Relaxed structures from a DFT study of Ru at the coincidence interface of Cu(111) with O-terminated α-quartz SiO2(0001)

They can include metastable forms and reference structures, such as a clean host or a free molecule. Learned potentials proposed many of the starting structures, and made any amorphous part.

A periodic cell (Cu86O36RuSi15, net moment 2.1 μB), relaxed in r2SCAN with the first 21 atoms held:
138
Lattice="7.585 4.3792 0 -7.585 4.3792 0 0.9284 1.6236 25.1475" pbc="T T T"
Si -5.202 5.273 21.644
Si -0.145 5.273 21.644
Si 4.911 5.273 21.644
O -0.626 3.957 22.442
O 4.431 3.957 22.442
O 1.903 8.336 22.442
O -5.014 6.44 22.781
O 0.042 6.44 22.781
O 5.099 6.44 22.781
Cu -2.304 3.803 23.806
Cu 2.752 3.803 23.806
Cu 0.224 8.182 23.806
Cu 0.218 3.717 24.172
Cu -6.228 5.935 24.248
Cu -3.625 5.899 24.156
Cu -1.172 5.935 24.248
Cu 1.432 5.899 24.156
Cu 3.885 5.936 24.248
Cu 6.489 5.899 24.156
Cu -2.31 8.096 24.172
Cu 2.747 8.097 24.172
Cu -2.052 1.407 1.004
Cu 0.506 1.424 1.019
Cu -3.322 3.567 0.987
Cu 1.735 3.568 0.987
Cu -4.581 5.786 1.003
Cu -2.022 5.804 1.019
Cu 0.477 5.786 1.005
Cu 3.033 5.803 1.019
Cu -0.795 7.946 0.986
Cu -5.832 3.579 1.072
Cu -0.777 3.579 1.071
Cu 4.282 3.58 1.071
Cu -2.059 2.866 3.084
Cu 0.488 2.867 3.1
Cu 2.999 2.866 3.082
Cu -5.84 5.06 3.084
Cu -3.313 5.055 3.067
Cu -0.782 5.061 3.082
Cu 1.744 5.053 3.071
Cu 4.274 5.062 3.083
Cu 6.8 5.052 3.067
Cu -2.041 7.246 3.104
Cu 0.468 7.246 3.08
Cu 3.017 7.246 3.101
Cu -0.793 2.137 5.134
Cu -4.578 4.335 5.149
Cu -2.056 4.333 5.137
Cu 0.476 4.335 5.149
Cu 3.001 4.332 5.138
Cu -3.323 6.519 5.14
Cu 1.732 6.523 5.131
Cu 0.472 8.711 5.139
Cu 1.744 2.143 5.155
Cu 5.532 4.336 5.151
Cu -0.786 6.521 5.157
Cu 4.271 6.521 5.157
Cu 0.47 1.415 7.189
Cu -3.316 3.61 7.226
Cu -0.8 3.599 7.188
Cu 1.739 3.611 7.224
Cu 4.256 3.605 7.194
Cu -4.584 5.798 7.233
Cu -2.063 5.793 7.192
Cu 0.474 5.797 7.221
Cu 2.988 5.798 7.184
Cu 5.529 5.8 7.225
Cu -0.789 7.99 7.223
Cu 1.732 7.987 7.19
Cu 0.45 2.867 9.231
Cu -0.822 5.048 9.23
Cu -5.887 5.053 9.247
Cu 4.224 5.066 9.229
Cu -2.077 7.255 9.237
Cu 2.975 7.255 9.233
Cu -2.043 2.887 9.318
Cu 3.015 2.893 9.311
Cu -3.304 5.086 9.31
Cu 1.745 5.086 9.309
Cu 6.799 5.089 9.299
Cu 0.485 7.263 9.297
Cu 1.701 2.106 11.209
Cu 0.417 4.328 11.196
Cu -4.644 4.353 11.207
Cu 5.44 4.387 11.203
Cu -0.808 6.447 11.203
Cu 4.216 6.503 11.203
Cu -2.11 4.309 11.441
Cu 2.942 4.314 11.431
Cu -3.35 6.529 11.436
Cu 1.712 6.533 11.434
Cu 0.424 8.699 11.424
Cu -0.817 2.151 11.45
Ru -1.46 7.623 13.197
Cu 1.051 3.257 13.29
Cu 3.567 7.613 13.293
O 2.618 4.154 13.437
O -0.508 2.342 13.501
O -2.451 4.133 13.46
O -3.115 6.651 13.522
O 2.012 6.687 13.466
O 0.196 8.59 13.486
Si -2.702 5.376 14.447
Si 2.375 5.424 14.405
Si 7.459 5.48 14.453
O -1.347 5.811 15.239
O 3.729 5.785 15.23
O 1.203 1.471 15.3
O -3.866 5.023 15.508
O 6.258 5.04 15.454
O 1.188 5.078 15.456
Si -5.234 5.32 16.311
Si -0.182 5.328 16.266
Si 4.881 5.316 16.263
O -0.624 3.933 16.94
O 4.446 3.928 16.956
O 1.89 8.305 16.966
O 5.093 6.49 17.343
O -5.005 6.474 17.404
O 0.012 6.488 17.363
Si -1.561 3.223 18.058
Si 3.514 3.225 18.081
Si 0.95 7.594 18.077
O -2.51 4.343 18.725
O 2.557 4.344 18.735
O 0.003 8.716 18.738
O -0.611 2.505 19.144
O -3.116 6.898 19.168
O 1.901 6.878 19.161
Si -2.661 5.504 19.852
Si 2.391 5.503 19.858
Si 7.447 5.507 19.853
O -6.289 5.757 20.541
O -1.226 5.751 20.538
O 3.825 5.762 20.544
O -3.772 5.03 20.915
O 1.288 5.021 20.926
O 6.342 5.035 20.922

A slab (Cu86O36RuSi15), relaxed in r2SCAN with the first 21 atoms held:
138
Lattice="7.585 4.3792 0 -7.585 4.3792 0 0 0 38.24" pbc="T T F"
Si -5.202 5.273 15.037
Si -0.145 5.273 15.037
Si 4.911 5.273 15.037
O -5.682 3.957 15.834
O -0.626 3.957 15.834
O 4.431 3.957 15.834
O -2.486 2.061 16.173
O 2.571 2.061 16.173
O 0.042 6.44 16.173
Cu -2.304 3.803 17.198
Cu 2.752 3.803 17.198
Cu 0.224 8.182 17.198
Cu -1.096 1.52 17.548
Cu -3.625 5.899 17.548
Cu 1.432 5.899 17.548
Cu 1.357 1.556 17.64
Cu -4.838 3.718 17.564
Cu 0.218 3.717 17.564
Cu 5.275 3.717 17.564
Cu -1.172 5.935 17.64
Cu 3.885 5.936 17.64
O -0.53 1.848 6.505
O -3.057 6.228 6.503
O 2.001 6.227 6.503
O -0.76 3.023 7.585
O 4.298 3.026 7.58
O 1.771 7.405 7.579
Si -0.222 1.566 8.068
Si -2.75 5.949 8.067
Si 2.308 5.949 8.068
O 1.27 1.399 8.6
O -1.257 5.783 8.598
O 3.8 5.781 8.6
O -3.754 5.072 8.973
O 1.302 5.073 8.974
O 6.359 5.066 8.973
Si -5.202 5.304 9.664
Si -0.146 5.307 9.663
Si 4.911 5.304 9.664
O -5.659 3.915 10.357
O -0.605 3.919 10.355
O 4.45 3.916 10.355
O -2.514 2.095 10.774
O 2.538 2.097 10.775
O 0.011 6.478 10.774
Si -1.568 3.215 11.454
Si 3.487 3.214 11.454
Si 0.96 7.594 11.455
O -2.508 4.338 12.132
O 2.549 4.338 12.132
O 0.022 8.72 12.132
O -0.622 2.505 12.557
O -3.152 6.882 12.556
O 1.903 6.882 12.558
Si -0.139 1.126 13.243
Si -2.668 5.503 13.243
Si 2.388 5.503 13.243
O -1.239 5.758 13.949
O 3.817 5.76 13.95
O 1.289 1.381 13.95
O -3.767 5.027 14.327
O 1.29 5.025 14.328
O 6.346 5.028 14.326
Cu 0.136 0.808 19.529
Cu -1.119 3.026 19.55
Cu 3.937 3.026 19.55
Cu -2.392 5.187 19.53
Cu 2.664 5.187 19.529
Cu -3.621 3.044 19.564
Cu 1.437 3.044 19.562
Cu -4.9 5.197 19.615
Cu 0.155 5.199 19.615
Cu 5.214 5.199 19.614
Cu -1.092 7.422 19.563
Cu 1.409 7.405 19.55
Cu -2.378 2.297 21.627
Cu 0.15 2.29 21.619
Cu 2.68 2.295 21.626
Cu -6.184 4.482 21.628
Cu -3.631 4.484 21.647
Cu -1.123 4.48 21.632
Cu 1.421 4.481 21.65
Cu 3.934 4.48 21.631
Cu 6.477 4.482 21.65
Cu -2.377 6.669 21.62
Cu 0.152 6.676 21.627
Cu 2.679 6.665 21.616
Cu -1.116 1.569 23.699
Cu 1.416 1.564 23.691
Cu 2.683 3.745 23.705
Cu -4.905 3.752 23.676
Cu -2.37 3.752 23.702
Cu 0.15 3.751 23.698
Cu 5.207 3.752 23.698
Cu -3.637 5.947 23.695
Cu -1.106 5.945 23.695
Cu 1.417 5.943 23.695
Cu 3.946 5.94 23.691
Cu 0.153 8.131 23.702
Cu -3.637 3.022 25.742
Cu -4.901 5.214 25.744
Cu 1.418 7.402 25.748
Cu 0.148 0.84 25.756
Cu -1.113 3.029 25.777
Cu 1.416 3.017 25.771
Cu 3.95 3.017 25.776
Cu -2.366 5.218 25.756
Cu 0.16 5.215 25.773
Cu 2.684 5.205 25.756
Cu 5.205 5.215 25.773
Cu -1.105 7.407 25.771
Cu -2.383 2.3 27.842
Cu 0.146 2.293 27.831
Cu 2.683 2.282 27.842
Cu -6.176 4.49 27.79
Cu -3.627 4.488 27.791
Cu -1.105 4.491 27.832
Cu 1.425 4.473 27.83
Cu 3.943 4.474 27.83
Cu 6.471 4.492 27.83
Cu -2.362 6.672 27.831
Cu 0.164 6.678 27.844
Cu 2.685 6.659 27.79
Cu -1.106 1.56 29.899
Cu 1.391 1.605 29.903
Ru -4.908 3.75 29.878
Cu -2.329 3.751 29.905
Cu 0.151 3.751 29.86
Cu 2.681 3.758 29.9
Cu 5.208 3.751 29.859
Cu -1.118 5.938 29.899
Cu 1.393 5.898 29.902
Cu 3.969 5.898 29.902
Cu -3.616 5.983 29.9
Cu 0.102 8.131 29.904
Cu -6.148 4.468 31.839
Cu -3.67 4.473 31.838
Cu 2.683 6.7 31.839

A slab (Cu86O36RuSi15), relaxed in r2SCAN with the first 21 atoms held:
138
Lattice="7.585 4.3792 0 -7.585 4.3792 0 0 0 38.24" pbc="T T F"
Si -5.202 5.273 15.037
Si -0.145 5.273 15.037
Si 4.911 5.273 15.037
O -5.682 3.957 15.834
O -0.626 3.957 15.834
O 4.431 3.957 15.834
O -2.486 2.061 16.173
O 2.571 2.061 16.173
O 0.042 6.44 16.173
Cu -2.304 3.803 17.198
Cu 2.752 3.803 17.198
Cu 0.224 8.182 17.198
Cu -1.096 1.52 17.548
Cu -3.625 5.899 17.548
Cu 1.432 5.899 17.548
Cu 1.357 1.556 17.64
Cu -4.838 3.718 17.564
Cu 0.218 3.717 17.564
Cu 5.275 3.717 17.564
Cu -1.172 5.935 17.64
Cu 3.885 5.936 17.64
O -0.529 1.842 6.5
O -3.059 6.223 6.501
O 1.999 6.222 6.5
O -0.76 3.022 7.575
O 4.297 3.022 7.577
O 1.768 7.4 7.577
Si -0.222 1.567 8.065
Si -2.751 5.945 8.065
Si 2.306 5.944 8.064
O 1.27 1.401 8.597
O -1.259 5.778 8.596
O 3.798 5.778 8.596
O -3.756 5.068 8.972
O 1.301 5.066 8.97
O 6.358 5.07 8.972
Si -5.204 5.304 9.662
Si -0.148 5.302 9.661
Si 4.909 5.303 9.662
O -5.665 3.916 10.353
O -0.608 3.914 10.353
O 4.451 3.915 10.354
O -2.52 2.096 10.772
O 2.539 2.095 10.773
O 0.011 6.473 10.771
Si -1.57 3.211 11.452
Si 3.488 3.212 11.453
Si 0.959 7.59 11.452
O -2.507 4.334 12.135
O 2.55 4.334 12.134
O 0.02 8.712 12.134
O -0.622 2.499 12.552
O -3.15 6.879 12.553
O 1.907 6.879 12.552
Si -0.139 1.121 13.242
Si -2.667 5.502 13.243
Si 2.39 5.502 13.242
O 1.289 1.379 13.949
O -1.238 5.76 13.949
O 3.818 5.76 13.949
O -3.767 5.027 14.327
O 1.29 5.027 14.327
O 6.346 5.027 14.327
Cu 0.138 0.81 19.529
Cu 3.939 3.024 19.55
Cu -2.392 5.188 19.53
Cu 2.665 5.184 19.529
Cu 1.407 7.406 19.549
Cu -3.617 3.045 19.562
Cu -1.117 3.025 19.55
Cu 1.435 3.043 19.562
Cu -4.9 5.198 19.614
Cu 0.158 5.199 19.615
Cu 5.212 5.198 19.614
Cu -1.093 7.422 19.564
Cu -2.375 2.296 21.631
Cu 0.151 2.29 21.621
Cu 2.68 2.296 21.625
Cu -6.18 4.481 21.629
Cu -3.633 4.483 21.647
Cu -1.124 4.482 21.627
Cu 1.423 4.481 21.649
Cu 3.934 4.479 21.63
Cu 6.48 4.485 21.648
Cu -2.377 6.669 21.62
Cu 0.151 6.675 21.631
Cu 2.68 6.667 21.61
Cu -1.106 1.571 23.702
Cu 1.421 1.564 23.692
Cu -4.902 3.749 23.682
Cu 2.687 3.749 23.705
Cu -2.369 3.756 23.704
Cu 0.151 3.756 23.69
Cu 5.214 3.755 23.69
Cu -3.636 5.947 23.694
Cu -1.109 5.947 23.697
Cu 1.421 5.944 23.692
Cu 3.95 5.939 23.689
Cu 0.16 8.134 23.703
Cu -3.631 3.019 25.748
Cu -4.899 5.202 25.748
Cu 0.156 0.838 25.767
Cu -1.108 3.031 25.771
Cu 1.411 3.026 25.753
Cu 3.961 3.026 25.758
Cu -2.367 5.219 25.766
Cu 0.157 5.22 25.761
Cu 2.687 5.213 25.755
Cu 5.216 5.219 25.762
Cu -1.103 7.41 25.766
Cu 1.42 7.398 25.754
Cu -2.365 2.294 27.834
Cu 0.132 2.291 27.839
Cu -6.181 4.462 27.815
Cu -3.613 4.46 27.812
Cu -1.1 4.488 27.83
Cu 1.415 4.502 27.818
Cu 3.96 4.501 27.82
Cu 6.475 4.487 27.83
Cu -2.341 6.671 27.841
Cu 0.155 6.676 27.835
Cu 2.689 6.67 27.802
Ru 2.687 2.288 27.872
Cu -4.897 3.753 29.811
Cu -1.095 1.544 29.915
Cu 1.391 1.586 29.928
Cu -2.321 3.742 29.892
Cu 0.158 3.753 29.871
Cu 2.687 3.803 29.933
Cu 5.215 3.753 29.874
Cu -1.117 5.924 29.916
Cu 1.389 5.922 29.868
Cu 3.985 5.921 29.871
Cu -3.604 5.962 29.929
Cu 0.111 8.121 29.897
Cu 2.688 6.678 31.73
Cu -6.112 4.42 31.773
Cu -3.67 4.412 31.775

A slab (Cu86O36RuSi15, net moment 1.3 μB), relaxed in r2SCAN with the first 21 atoms held:
138
Lattice="7.585 4.3792 0 -7.585 4.3792 0 0 0 38.24" pbc="T T F"
Si -5.202 5.273 15.037
Si -0.145 5.273 15.037
Si 4.911 5.273 15.037
O -5.682 3.957 15.834
O -0.626 3.957 15.834
O 4.431 3.957 15.834
O -2.486 2.061 16.173
O 2.571 2.061 16.173
O 0.042 6.44 16.173
Cu -2.304 3.803 17.198
Cu 2.752 3.803 17.198
Cu 0.224 8.182 17.198
Cu -1.096 1.52 17.548
Cu -3.625 5.899 17.548
Cu 1.432 5.899 17.548
Cu 1.357 1.556 17.64
Cu -4.838 3.718 17.564
Cu 0.218 3.717 17.564
Cu 5.275 3.717 17.564
Cu -1.172 5.935 17.64
Cu 3.885 5.936 17.64
O -0.528 1.845 6.502
O -3.057 6.226 6.503
O 2 6.225 6.502
O -0.758 3.024 7.579
O 4.298 3.025 7.58
O 1.77 7.403 7.579
Si -0.221 1.567 8.067
Si -2.749 5.947 8.067
Si 2.307 5.947 8.066
O 1.271 1.401 8.598
O -1.257 5.78 8.598
O 3.799 5.78 8.598
O -3.754 5.07 8.973
O 1.302 5.07 8.973
O 6.359 5.07 8.973
Si -5.202 5.305 9.664
Si -0.146 5.305 9.663
Si 4.911 5.305 9.663
O -5.661 3.916 10.356
O -0.604 3.916 10.355
O 4.452 3.916 10.356
O -2.516 2.097 10.773
O 2.54 2.097 10.774
O 0.012 6.476 10.773
Si -1.569 3.214 11.454
Si 3.488 3.215 11.454
Si 0.959 7.594 11.454
O -2.507 4.339 12.132
O 2.549 4.339 12.132
O 0.021 8.718 12.132
O -0.624 2.503 12.556
O -3.152 6.883 12.557
O 1.904 6.882 12.557
Si -0.14 1.124 13.243
Si -2.667 5.503 13.243
Si 2.389 5.503 13.243
O 1.289 1.38 13.95
O -1.239 5.76 13.95
O 3.817 5.76 13.95
O -3.767 5.026 14.327
O 1.29 5.026 14.327
O 6.346 5.026 14.327
Cu 0.138 0.81 19.531
Cu 3.941 3.025 19.549
Cu -2.39 5.188 19.531
Cu 2.665 5.186 19.529
Cu 1.41 7.406 19.548
Cu -3.618 3.044 19.561
Cu -1.117 3.027 19.552
Cu 1.436 3.044 19.563
Cu -4.898 5.199 19.614
Cu 0.159 5.198 19.617
Cu 5.213 5.198 19.614
Cu -1.09 7.426 19.561
Cu -2.374 2.296 21.626
Cu 0.153 2.292 21.625
Cu 2.683 2.298 21.625
Cu -6.177 4.484 21.628
Cu -3.629 4.482 21.645
Cu -1.118 4.482 21.636
Cu 3.933 4.478 21.63
Cu 6.481 4.487 21.649
Cu -2.371 6.67 21.618
Cu 0.154 6.678 21.626
Cu 2.68 6.668 21.614
Cu 1.424 4.481 21.655
Cu -1.11 1.572 23.705
Cu 1.424 1.569 23.697
Cu -2.364 3.748 23.702
Cu 2.684 3.745 23.712
Cu -4.9 3.752 23.68
Cu 0.156 3.753 23.707
Cu 5.212 3.754 23.687
Cu -3.63 5.942 23.686
Cu -1.1 5.946 23.698
Cu 1.416 5.947 23.697
Cu 3.946 5.939 23.684
Cu 0.16 8.138 23.698
Cu -3.631 3.019 25.743
Cu -4.888 5.212 25.748
Cu 1.425 7.408 25.749
Cu 0.158 0.852 25.765
Cu -1.098 3.029 25.794
Cu 1.416 3.026 25.793
Cu 3.958 3.008 25.753
Cu -2.356 5.209 25.754
Cu 0.161 5.213 25.79
Cu 2.68 5.208 25.753
Cu 5.207 5.22 25.76
Cu -1.094 7.413 25.752
Cu -2.36 2.317 27.842
Cu 2.671 2.282 27.823
Cu 3.942 4.442 27.784
Cu -6.166 4.5 27.791
Cu -3.613 4.478 27.803
Cu 6.467 4.511 27.807
Cu -2.324 6.676 27.791
Cu 0.179 6.674 27.833
Cu 2.683 6.658 27.786
Cu 0.171 2.292 27.898
Cu -1.104 4.486 27.876
Cu 1.422 4.497 27.877
Cu -4.934 3.731 29.76
Cu 3.972 5.834 29.769
Cu -3.582 6.031 29.774
Cu 0.096 8.15 29.802
Cu -1.102 1.563 29.949
Cu 0.174 3.747 29.939
Cu 2.674 3.732 29.887
Cu 5.226 3.749 29.851
Cu -1.068 5.954 29.94
Cu 1.45 1.524 30.027
Cu 1.442 5.953 30.011
Ru -2.398 3.756 30.071
Cu -4.224 4.947 31.722
Cu 1.379 7.872 31.735
Cu -3.946 2.589 31.762
